Relaxed structures: R-3m AgScO2(01-12) on P63cm GdInO3(10-10)

4 cells of AgScO2(01-12) on 1 of GdInO3(10-10), with [01-1-1] along [1-210]; the film is strained by −2.1% and −3.9% in the plane and +2.6% along its normal. The learned potential PET-MAD placed the film on the substrate, for up to three pairs of terminations. DFT then relaxed up to 6 Å on each side of the interface, with the rest of the substrate held and the rest of the film rigid, and the same atoms of each slab alone.

The interface (28 Ag, 24 Gd, 24 In, 128 O and 28 Sc atoms), relaxed in r2SCAN+rVV10:
232
Lattice="6.3234 0 0 0 12.2973 0 0 0 53.76" pbc="T T F"
O 5.258 4.834 7.305
O 1.067 10.982 7.305
O 2.953 3.292 7.373
O 3.373 9.444 7.371
In 5.002 2.816 7.527
In 1.323 8.965 7.527
O 4.979 0.798 7.562
Gd 3.159 5.589 7.615
O 1.348 6.947 7.56
Gd 3.165 11.741 7.615
O 2.02 0.693 9.045
O 4.304 6.84 9.042
Gd 6.32 5.708 9.147
Gd 0.003 11.856 9.148
In 2.037 2.797 9.162
O 6.298 3.138 9.226
In 4.288 8.945 9.16
O 0.027 9.289 9.225
O 2.158 4.936 9.424
O 4.165 11.084 9.423
Gd 3.164 0.028 11.048
O 5.447 0.756 11.022
O 3.138 2.443 10.978
In 5.244 2.835 11.027
O 5.098 4.943 10.998
Gd 3.159 6.177 11.049
O 0.877 6.904 11.021
O 3.187 8.591 10.976
In 1.081 8.984 11.027
O 1.227 11.092 10.999
O 2.196 4.933 12.657
O 4.127 11.082 12.657
In 2.107 2.837 12.81
O 0 3.176 12.81
Gd 0 5.714 12.81
In 4.216 8.985 12.81
O 0 9.324 12.81
Gd 0 11.863 12.81
O 2.016 0.761 12.969
O 4.307 6.91 12.969
O 5.178 0.761 14.476
O 1.146 6.91 14.476
In 5.269 2.837 14.634
O 3.162 3.176 14.635
Gd 3.162 5.714 14.635
In 1.054 8.985 14.634
O 3.162 9.324 14.635
Gd 3.162 11.863 14.635
O 5.358 4.933 14.788
O 0.966 11.082 14.788
Gd 0 0.023 16.46
O 2.291 0.761 16.46
O 0 2.46 16.46
In 2.109 2.837 16.46
O 1.931 4.933 16.46
Gd 0 6.172 16.46
O 4.032 6.91 16.46
O 0 8.609 16.46
In 4.214 8.985 16.46
O 4.392 11.082 16.46
O 5.358 4.933 18.133
O 0.966 11.082 18.133
In 5.269 2.837 18.287
O 3.162 3.176 18.286
Gd 3.162 5.714 18.286
In 1.054 8.985 18.287
O 3.162 9.324 18.286
Gd 3.162 11.863 18.286
O 5.178 0.761 18.445
O 1.146 6.91 18.445
O 2.016 0.761 19.952
O 4.307 6.91 19.952
In 2.107 2.837 20.11
O 0 3.176 20.111
Gd 0 5.714 20.111
In 4.216 8.985 20.11
O 0 9.324 20.111
Gd 0 11.863 20.111
O 2.196 4.933 20.264
O 4.127 11.082 20.264
Gd 3.162 0.023 21.937
O 5.453 0.761 21.937
O 3.162 2.46 21.937
In 5.271 2.837 21.937
O 5.093 4.933 21.937
Gd 3.162 6.172 21.937
O 0.87 6.91 21.937
O 3.162 8.609 21.937
In 1.053 8.985 21.937
O 1.23 11.082 21.937
O 2.22 4.926 23.595
O 4.152 11.117 23.59
In 2.08 2.841 23.724
In 4.271 9.008 23.68
O 6.289 3.199 23.794
Gd 0.015 5.697 23.752
O 0.042 9.333 23.769
Gd 6.313 11.855 23.777
O 1.988 0.773 23.966
O 4.327 6.924 23.953
O 1.24 6.798 25.305
O 3.23 3.255 25.449
O 3.137 9.415 25.38
O 5.1 0.753 25.468
Gd 3.196 5.745 25.617
In 1.134 8.904 25.57
In 5.283 2.882 25.666
Gd 3.114 11.829 25.654
O 5.411 5.027 25.845
O 0.909 11.06 25.829
O 6.227 8.258 27.057
In 4.325 8.933 27.086
O 0.231 2.383 27.182
In 2.253 2.76 27.217
Gd 6.223 0.109 27.318
Gd 0.27 6.091 27.356
O 4.31 10.953 27.413
O 3.003 7.407 27.507
O 2.357 0.727 27.637
O 2.127 4.81 27.623
O 4.136 2.919 28.472
O 4.83 5.871 28.971
O 5.013 0.175 29.326
O 4.86 8.971 29.26
Sc 3.37 1.351 29.547
Sc 3.328 4.506 29.457
Sc 3.52 7.484 29.542
Ag 6.241 2.943 29.584
Sc 3.907 10.697 29.628
Ag 0.506 9.072 29.741
O 2.066 2.906 30.231
O 2.475 9.169 30.212
Ag 0.169 5.931 30.268
O 2.25 6.064 30.334
O 2.477 11.996 30.349
Ag 0.465 12.134 30.263
O 4.007 4.414 31.543
O 4.031 1.494 31.624
O 4.122 7.494 31.674
O 4.227 10.617 31.723
Sc 2.711 2.937 32.238
Sc 2.894 5.996 32.328
Sc 2.933 9.078 32.276
Ag 5.95 1.453 32.427
Sc 2.989 12.162 32.357
Ag 5.896 4.368 32.456
Ag 6.019 7.593 32.466
Ag 6.1 10.561 32.504
O 1.621 1.35 33.009
O 1.585 4.491 33.027
O 1.682 7.565 33
O 1.744 10.618 33.005
O 3.461 2.941 34.389
O 3.461 6.016 34.389
O 3.461 9.09 34.389
O 3.461 12.164 34.389
Sc 2.232 1.388 35.039
Ag 5.394 2.924 35.035
Sc 2.232 4.462 35.039
Ag 5.394 5.998 35.035
Sc 2.232 7.537 35.039
Ag 5.394 9.073 35.035
Sc 2.232 10.611 35.039
Ag 5.394 12.147 35.035
O 0.999 2.909 35.688
O 0.999 5.983 35.688
O 0.999 9.057 35.688
O 0.999 12.132 35.688
O 2.686 1.404 37.114
O 2.686 4.479 37.114
O 2.686 7.553 37.114
O 2.686 10.627 37.114
Ag 4.619 1.387 37.759
Sc 1.457 2.925 37.764
Ag 4.619 4.461 37.759
Sc 1.457 5.999 37.764
Ag 4.619 7.535 37.759
Sc 1.457 9.074 37.764
Ag 4.619 10.61 37.759
Sc 1.457 12.148 37.764
O 0.224 1.372 38.413
O 0.224 4.446 38.413
O 0.224 7.52 38.413
O 0.224 10.595 38.413
O 1.91 2.941 39.839
O 1.91 6.016 39.839
O 1.91 9.09 39.839
O 1.91 12.164 39.839
Sc 0.681 1.388 40.489
Ag 3.843 2.924 40.484
Sc 0.681 4.462 40.489
Ag 3.843 5.998 40.484
Sc 0.681 7.537 40.489
Ag 3.843 9.073 40.484
Sc 0.681 10.611 40.489
Ag 3.843 12.147 40.484
O 5.772 2.909 41.137
O 5.772 5.983 41.137
O 5.772 9.057 41.137
O 5.772 12.132 41.137
O 1.225 1.38 42.511
O 1.225 4.455 42.511
O 1.225 7.529 42.511
O 1.225 10.603 42.511
Ag 3.169 1.375 43.135
Ag 3.169 4.449 43.135
Ag 3.169 7.523 43.135
Ag 3.169 10.598 43.135
Sc 0.045 2.917 43.213
Sc 0.045 5.992 43.213
Sc 0.045 9.066 43.213
Sc 0.045 12.14 43.213
O 5.099 1.38 43.814
O 5.099 4.454 43.814
O 5.099 7.529 43.814
O 5.099 10.603 43.814
O 0.49 2.917 45.277
O 0.49 5.991 45.277
O 0.49 9.066 45.277
O 0.49 12.14 45.277
Sc 5.439 1.38 45.82
Ag 2.478 2.918 45.837
Sc 5.439 4.455 45.82
Ag 2.478 5.992 45.837
Sc 5.439 7.529 45.82
Ag 2.478 9.067 45.837
Sc 5.439 10.603 45.82
Ag 2.478 12.141 45.837
O 4.409 2.917 46.539
O 4.409 5.991 46.539
O 4.409 9.065 46.539
O 4.409 12.139 46.539

The strained slab of R-3m AgScO2(01-12) alone (28 Ag, 56 O and 28 Sc atoms), relaxed in r2SCAN+rVV10:
112
Lattice="6.3234 0 0 0 12.2973 0 0 0 30.72" pbc="T T F"
O 4.801 2.93 6.593
O 4.8 6.004 6.592
O 4.8 9.078 6.592
O 4.8 12.152 6.592
Sc 3.765 1.392 7.294
Ag 0.402 2.93 7.3
Sc 3.764 4.467 7.294
Ag 0.401 6.004 7.3
Sc 3.764 7.541 7.293
Ag 0.401 9.078 7.3
Sc 3.764 10.615 7.293
Ag 0.401 12.152 7.3
O 2.387 2.929 7.841
O 2.386 6.003 7.841
O 2.386 9.078 7.841
O 2.386 12.153 7.841
O 4.113 1.392 9.301
O 4.113 4.467 9.301
O 4.113 7.541 9.301
O 4.113 10.615 9.301
Sc 2.845 2.93 9.909
Sc 2.845 6.004 9.909
Sc 2.845 9.078 9.909
Sc 2.844 12.152 9.909
Ag 6.044 1.391 9.974
Ag 6.044 4.465 9.973
Ag 6.044 7.539 9.973
Ag 6.044 10.614 9.973
O 1.663 1.392 10.606
O 1.663 4.466 10.606
O 1.663 7.541 10.606
O 1.663 10.615 10.606
O 3.442 2.938 11.986
O 3.442 6.012 11.986
O 3.442 9.087 11.986
O 3.442 12.161 11.986
Sc 2.213 1.385 12.636
Ag 5.375 2.921 12.632
Sc 2.213 4.459 12.636
Ag 5.375 5.995 12.632
Sc 2.213 7.533 12.636
Ag 5.375 9.069 12.632
Sc 2.213 10.607 12.636
Ag 5.375 12.144 12.632
O 0.981 2.905 13.285
O 0.981 5.98 13.285
O 0.981 9.054 13.285
O 0.981 12.128 13.285
O 2.667 1.401 14.711
O 2.667 4.475 14.711
O 2.667 7.55 14.711
O 2.667 10.624 14.711
Ag 4.6 1.384 15.356
Sc 1.438 2.922 15.361
Ag 4.6 4.458 15.356
Sc 1.438 5.996 15.361
Ag 4.6 7.532 15.356
Sc 1.438 9.07 15.361
Ag 4.6 10.607 15.356
Sc 1.438 12.145 15.361
O 0.205 1.368 16.009
O 0.205 4.443 16.009
O 0.205 7.517 16.009
O 0.205 10.591 16.009
O 1.892 2.938 17.436
O 1.892 6.012 17.436
O 1.892 9.087 17.436
O 1.892 12.161 17.436
Sc 0.663 1.385 18.086
Ag 3.824 2.921 18.081
Sc 0.663 4.459 18.086
Ag 3.824 5.995 18.081
Sc 0.663 7.533 18.086
Ag 3.824 9.069 18.081
Sc 0.663 10.607 18.086
Ag 3.824 12.144 18.081
O 5.753 2.905 18.734
O 5.753 5.98 18.734
O 5.753 9.054 18.734
O 5.753 12.128 18.734
O 1.206 1.377 20.108
O 1.206 4.451 20.108
O 1.206 7.526 20.108
O 1.206 10.6 20.108
Ag 3.15 1.371 20.732
Ag 3.15 4.446 20.732
Ag 3.15 7.52 20.732
Ag 3.15 10.594 20.732
Sc 0.026 2.914 20.81
Sc 0.026 5.988 20.81
Sc 0.026 9.063 20.81
Sc 0.026 12.137 20.81
O 5.08 1.377 21.411
O 5.08 4.451 21.411
O 5.08 7.525 21.411
O 5.08 10.6 21.411
O 0.471 2.914 22.874
O 0.471 5.988 22.874
O 0.471 9.062 22.874
O 0.471 12.136 22.874
Sc 5.42 1.377 23.417
Ag 2.46 2.915 23.434
Sc 5.42 4.451 23.417
Ag 2.46 5.989 23.434
Sc 5.42 7.526 23.417
Ag 2.46 9.063 23.434
Sc 5.42 10.6 23.417
Ag 2.46 12.138 23.434
O 4.39 2.913 24.136
O 4.39 5.988 24.136
O 4.39 9.062 24.136
O 4.39 12.136 24.136

The interface (28 Ag, 24 Gd, 24 In, 128 O and 28 Sc atoms), relaxed in r2SCAN+rVV10:
232
Lattice="6.3234 0 0 0 12.2973 0 0 0 53.76" pbc="T T F"
O 1.782 0.852 7.31
O 4.547 7.002 7.307
O 6.115 3.331 7.358
O 0.212 9.483 7.356
In 1.835 2.868 7.517
O 2.116 4.885 7.527
In 4.491 9.017 7.516
O 4.208 11.033 7.525
Gd 6.254 5.624 7.6
Gd 0.071 11.775 7.6
Gd 3.176 0.007 9.128
Gd 3.148 6.156 9.128
O 5.437 0.72 9.175
O 3.141 2.428 9.203
In 5.208 2.824 9.154
O 0.888 6.868 9.173
O 3.184 8.577 9.2
In 1.116 8.974 9.152
O 5.054 4.962 9.282
O 1.271 11.111 9.282
O 2.179 4.936 10.845
O 4.145 11.085 10.845
In 2.088 2.829 11.01
O 6.307 3.152 10.968
Gd 6.32 5.719 11.046
In 4.235 8.978 11.009
O 0.017 9.302 10.968
Gd 0.004 11.868 11.046
O 2.023 0.753 11.172
O 4.301 6.902 11.171
O 5.178 0.761 12.64
O 1.146 6.91 12.64
In 5.269 2.837 12.798
O 3.162 3.176 12.799
Gd 3.162 5.714 12.799
In 1.054 8.985 12.798
O 3.162 9.324 12.799
Gd 3.162 11.863 12.799
O 5.358 4.933 12.952
O 0.966 11.082 12.952
Gd 0 0.023 14.624
O 2.291 0.761 14.624
O 0 2.46 14.624
In 2.109 2.837 14.624
O 1.931 4.933 14.624
Gd 0 6.172 14.624
O 4.032 6.91 14.624
O 0 8.609 14.624
In 4.214 8.985 14.624
O 4.392 11.082 14.624
O 5.358 4.933 16.297
O 0.966 11.082 16.297
O 3.162 3.176 16.45
Gd 3.162 5.714 16.45
O 3.162 9.324 16.45
Gd 3.162 11.863 16.45
In 5.269 2.837 16.451
In 1.054 8.985 16.451
O 5.178 0.761 16.609
O 1.146 6.91 16.609
O 2.016 0.761 18.116
O 4.307 6.91 18.116
In 2.107 2.837 18.274
O 0 3.176 18.275
Gd 0 5.714 18.275
In 4.216 8.985 18.274
O 0 9.324 18.275
Gd 0 11.863 18.275
O 2.196 4.933 18.428
O 4.127 11.082 18.428
Gd 3.162 0.023 20.1
O 5.453 0.761 20.1
O 3.162 2.46 20.1
In 5.271 2.837 20.1
O 5.093 4.933 20.1
Gd 3.162 6.172 20.1
O 0.87 6.91 20.1
O 3.162 8.609 20.1
In 1.053 8.985 20.1
O 1.23 11.082 20.1
O 2.196 4.933 21.773
O 4.127 11.082 21.773
In 2.107 2.837 21.927
O 0 3.176 21.926
Gd 0 5.714 21.926
In 4.216 8.985 21.927
O 0 9.324 21.926
Gd 0 11.863 21.926
O 2.016 0.761 22.085
O 4.307 6.91 22.085
O 5.201 0.773 23.563
O 1.158 6.885 23.574
In 5.239 2.837 23.707
In 1.106 8.966 23.672
O 3.194 9.314 23.745
Gd 3.178 11.877 23.729
O 3.12 3.134 23.782
Gd 3.136 5.709 23.762
O 5.325 4.929 23.949
O 0.998 11.074 23.936
O 0.07 2.416 25.431
O 6.308 8.57 25.39
O 4.47 11.197 25.417
O 1.854 4.934 25.578
In 4.297 9.059 25.557
Gd 0.036 12.29 25.62
O 2.311 0.672 25.725
In 2.126 2.8 25.662
Gd 6.279 6.202 25.653
O 4.001 6.919 25.681
In 1.214 9.094 27.081
O 3.135 9.737 27.09
In 5.428 2.988 27.191
O 3.402 3.332 27.171
Gd 3.057 5.624 27.32
Gd 3.435 11.954 27.342
O 1.151 7.089 27.441
O 0.016 10.695 27.496
O 5.277 0.936 27.645
O 5.481 5.037 27.613
O 0.958 2.853 28.431
O 1.721 12.239 28.994
O 1.874 5.563 29.328
O 1.758 9.079 29.275
Sc 0.172 1.266 29.454
Sc 0.21 4.415 29.537
Sc 0.447 10.588 29.546
Ag 3.093 2.818 29.58
Sc 0.785 7.366 29.636
Ag 3.727 8.989 29.741
O 5.25 2.863 30.239
O 5.697 8.909 30.203
Ag 3.649 5.928 30.261
O 5.663 6.075 30.343
O 5.467 11.985 30.334
Ag 3.394 12.148 30.263
O 0.878 1.365 31.541
O 0.893 4.278 31.615
O 1.1 7.444 31.729
O 1.011 10.576 31.68
Sc 5.904 2.836 32.241
Sc 6.138 8.994 32.274
Sc 6.101 12.076 32.328
Ag 2.814 4.316 32.425
Sc 6.179 5.906 32.356
Ag 2.768 1.403 32.453
Ag 2.976 7.507 32.503
Ag 2.907 10.479 32.463
O 4.781 1.278 33.026
O 4.811 4.424 33.011
O 4.943 7.458 33.003
O 4.889 10.507 32.998
O 0.336 2.854 34.389
O 0.336 5.928 34.389
O 0.336 9.002 34.389
O 0.336 12.077 34.389
Sc 5.43 1.3 35.039
Ag 2.268 2.836 35.034
Sc 5.43 4.375 35.039
Ag 2.268 5.911 35.034
Sc 5.43 7.449 35.039
Ag 2.268 8.985 35.034
Sc 5.43 10.523 35.039
Ag 2.268 12.059 35.034
O 4.197 2.821 35.687
O 4.197 5.896 35.687
O 4.197 8.97 35.687
O 4.197 12.044 35.687
O 5.884 1.317 37.113
O 5.884 4.391 37.113
O 5.884 7.465 37.113
O 5.884 10.54 37.113
Ag 1.493 1.299 37.759
Sc 4.655 2.837 37.764
Ag 1.493 4.374 37.759
Sc 4.655 5.912 37.764
Ag 1.493 7.448 37.759
Sc 4.655 8.986 37.764
Ag 1.493 10.522 37.759
Sc 4.655 12.06 37.764
O 3.422 1.284 38.412
O 3.422 4.358 38.412
O 3.422 7.433 38.412
O 3.422 10.507 38.412
O 5.108 2.854 39.838
O 5.108 5.928 39.838
O 5.108 9.002 39.838
O 5.108 12.077 39.838
Sc 3.879 1.3 40.488
Ag 0.718 2.836 40.483
Sc 3.879 4.375 40.488
Ag 0.718 5.911 40.483
Sc 3.879 7.449 40.488
Ag 0.718 8.985 40.483
Sc 3.879 10.523 40.488
Ag 0.718 12.059 40.483
O 2.646 2.821 41.137
O 2.646 5.896 41.137
O 2.646 8.97 41.137
O 2.646 12.044 41.137
O 4.423 1.293 42.511
O 4.423 4.367 42.511
O 4.423 7.441 42.511
O 4.423 10.515 42.511
Ag 0.043 1.287 43.135
Ag 0.043 4.362 43.135
Ag 0.043 7.436 43.135
Ag 0.043 10.51 43.135
Sc 3.243 2.83 43.212
Sc 3.243 5.904 43.212
Sc 3.243 8.978 43.212
Sc 3.243 12.053 43.212
O 1.974 1.292 43.813
O 1.974 4.367 43.813
O 1.974 7.441 43.813
O 1.974 10.515 43.813
O 3.687 2.829 45.276
O 3.687 5.904 45.276
O 3.687 8.978 45.276
O 3.687 12.052 45.276
Sc 2.313 1.293 45.819
Ag 5.676 2.83 45.837
Sc 2.313 4.367 45.819
Ag 5.676 5.905 45.837
Sc 2.313 7.441 45.819
Ag 5.676 8.979 45.837
Sc 2.313 10.516 45.819
Ag 5.676 12.053 45.837
O 1.283 2.829 46.538
O 1.283 5.903 46.538
O 1.283 8.978 46.538
O 1.283 12.052 46.538

The interface (28 Ag, 24 Gd, 24 In, 128 O and 28 Sc atoms), relaxed in r2SCAN+rVV10:
232
Lattice="6.3234 0 0 0 12.2973 0 0 0 53.76" pbc="T T F"
O 6.111 2.388 7.325
O 1.763 4.905 7.317
O 0.217 8.538 7.324
O 4.56 11.054 7.314
O 2.151 0.878 7.466
In 1.828 2.886 7.479
O 4.176 7.028 7.466
In 4.498 9.035 7.479
Gd 6.288 0.131 7.574
Gd 0.037 6.282 7.576
O 5.348 4.986 9.014
O 0.976 11.136 9.014
In 5.19 2.866 9.119
Gd 3.17 5.736 9.087
In 1.133 9.016 9.118
Gd 3.153 11.885 9.088
O 3.13 3.252 9.161
O 3.194 9.402 9.162
O 5.151 0.749 9.359
O 1.173 6.899 9.36
O 2.019 0.765 10.808
O 4.304 6.914 10.807
O 6.301 3.185 10.926
O 0.024 9.335 10.927
In 2.086 2.851 10.97
Gd 6.323 5.702 11.002
In 4.238 8.999 10.969
Gd 0 11.851 11.002
O 2.185 4.951 11.117
O 4.139 11.099 11.118
Gd 3.162 0.023 12.76
O 5.453 0.761 12.76
O 3.162 2.46 12.76
In 5.271 2.837 12.76
O 5.093 4.933 12.76
Gd 3.162 6.172 12.76
O 0.87 6.91 12.76
O 3.162 8.609 12.76
In 1.053 8.985 12.76
O 1.23 11.082 12.76
O 2.196 4.933 14.433
O 4.127 11.082 14.433
In 2.107 2.837 14.587
O 0 3.176 14.586
Gd 0 5.714 14.586
In 4.216 8.985 14.587
O 0 9.324 14.586
Gd 0 11.863 14.586
O 2.016 0.761 14.745
O 4.307 6.91 14.745
O 5.178 0.761 16.252
O 1.146 6.91 16.252
In 5.269 2.837 16.41
O 3.162 3.176 16.411
Gd 3.162 5.714 16.411
In 1.054 8.985 16.41
O 3.162 9.324 16.411
Gd 3.162 11.863 16.411
O 5.358 4.933 16.564
O 0.966 11.082 16.564
Gd 0 0.023 18.237
O 2.291 0.761 18.237
O 0 2.46 18.237
In 2.109 2.837 18.237
O 1.931 4.933 18.237
Gd 0 6.172 18.237
O 4.032 6.91 18.237
O 0 8.609 18.237
In 4.214 8.985 18.237
O 4.392 11.082 18.237
O 5.358 4.933 19.909
O 0.966 11.082 19.909
In 5.269 2.837 20.063
O 3.162 3.176 20.062
Gd 3.162 5.714 20.062
In 1.054 8.985 20.063
O 3.162 9.324 20.062
Gd 3.162 11.863 20.062
O 5.178 0.761 20.221
O 1.146 6.91 20.221
O 2.016 0.761 21.728
O 4.307 6.91 21.728
In 2.107 2.837 21.887
O 0 3.176 21.887
Gd 0 5.714 21.887
In 4.216 8.985 21.887
O 0 9.324 21.887
Gd 0 11.863 21.887
O 2.196 4.933 22.04
O 4.127 11.082 22.04
In 1.119 8.972 23.632
Gd 3.173 0.038 23.696
O 5.47 0.777 23.714
In 5.23 2.841 23.675
O 5.083 4.939 23.728
Gd 3.154 6.155 23.725
O 0.88 6.893 23.726
O 3.219 8.585 23.734
O 1.249 11.081 23.709
O 3.115 2.456 23.75
O 4.205 11.136 25.303
O 0.019 3.161 25.435
O 2.155 4.922 25.406
O 0.091 9.269 25.418
In 4.364 8.972 25.507
In 2.079 2.781 25.633
Gd 6.312 5.705 25.612
Gd 0.012 11.789 25.58
O 2.026 0.679 25.748
O 4.274 6.859 25.771
In 1.457 8.896 27.053
In 5.352 2.73 27.214
O 3.348 3.208 27.197
O 1.13 6.924 27.238
O 3.418 9.545 27.225
Gd 3.169 5.519 27.288
Gd 3.159 11.837 27.28
O 5.207 0.672 27.506
O 0.812 10.796 27.514
O 5.457 4.835 27.695
O 0.903 2.667 28.376
O 1.87 5.428 29.226
O 1.907 12.262 29.249
O 1.891 8.8 29.251
Sc 0.231 1.114 29.487
Sc 0.207 4.252 29.487
Ag 3.104 2.663 29.602
Sc 0.778 7.193 29.612
Sc 0.769 10.45 29.619
Ag 3.873 8.833 29.716
Ag 3.637 5.738 30.242
O 5.847 8.823 30.175
Ag 3.664 11.995 30.243
O 5.293 2.675 30.255
O 5.677 11.756 30.324
O 5.664 5.914 30.355
O 0.948 1.241 31.567
O 0.956 4.131 31.584
O 1.166 7.264 31.69
O 1.163 10.4 31.714
Sc 5.971 2.687 32.244
Sc 6.238 5.745 32.345
Sc 6.232 8.831 32.265
Sc 6.239 11.923 32.343
Ag 2.862 1.234 32.434
Ag 2.87 4.151 32.426
Ag 3.049 7.356 32.474
Ag 3.054 10.332 32.467
O 4.875 1.102 33.02
O 4.874 4.27 33.02
O 5.02 7.315 32.998
O 5.021 10.357 32.992
O 0.428 2.679 34.386
O 0.428 5.754 34.386
O 0.428 8.828 34.386
O 0.428 11.902 34.386
Sc 5.522 1.159 35.036
Ag 2.36 2.697 35.031
Sc 5.522 4.233 35.036
Ag 2.36 5.771 35.031
Sc 5.522 7.307 35.036
Ag 2.36 8.845 35.031
Sc 5.522 10.382 35.036
Ag 2.36 11.92 35.031
O 4.289 2.712 35.684
O 4.289 5.786 35.684
O 4.289 8.861 35.684
O 4.289 11.935 35.684
O 5.976 1.142 37.111
O 5.976 4.217 37.111
O 5.976 7.291 37.111
O 5.976 10.365 37.111
Ag 1.585 1.16 37.756
Sc 4.747 2.696 37.761
Ag 1.585 4.234 37.756
Sc 4.747 5.77 37.761
Ag 1.585 7.308 37.756
Sc 4.747 8.844 37.761
Ag 1.585 10.383 37.756
Sc 4.747 11.919 37.761
O 3.514 1.175 38.409
O 3.514 4.249 38.409
O 3.514 7.324 38.409
O 3.514 10.398 38.409
O 5.2 2.679 39.835
O 5.2 5.754 39.835
O 5.2 8.828 39.835
O 5.2 11.902 39.835
Sc 3.971 1.159 40.485
Ag 0.809 2.697 40.48
Sc 3.971 4.233 40.485
Ag 0.809 5.771 40.48
Sc 3.971 7.307 40.485
Ag 0.809 8.845 40.48
Sc 3.971 10.382 40.485
Ag 0.809 11.92 40.48
O 2.738 2.712 41.134
O 2.738 5.786 41.134
O 2.738 8.861 41.134
O 2.738 11.935 41.134
O 4.515 1.166 42.508
O 4.515 4.241 42.508
O 4.515 7.315 42.508
O 4.515 10.389 42.508
Ag 0.135 1.172 43.132
Ag 0.135 4.246 43.132
Ag 0.135 7.32 43.132
Ag 0.135 10.395 43.132
Sc 3.335 2.703 43.209
Sc 3.335 5.778 43.209
Sc 3.335 8.852 43.209
Sc 3.335 11.926 43.209
O 2.066 1.167 43.81
O 2.066 4.241 43.81
O 2.066 7.315 43.81
O 2.066 10.389 43.81
O 3.779 2.704 45.273
O 3.779 5.778 45.273
O 3.779 8.852 45.273
O 3.779 11.927 45.273
Sc 2.405 1.166 45.816
Ag 5.768 2.703 45.834
Sc 2.405 4.24 45.816
Ag 5.768 5.777 45.834
Sc 2.405 7.315 45.816
Ag 5.768 8.851 45.834
Sc 2.405 10.389 45.816
Ag 5.768 11.926 45.834
O 1.375 2.704 46.535
O 1.375 5.779 46.535
O 1.375 8.853 46.535
O 1.375 11.927 46.535
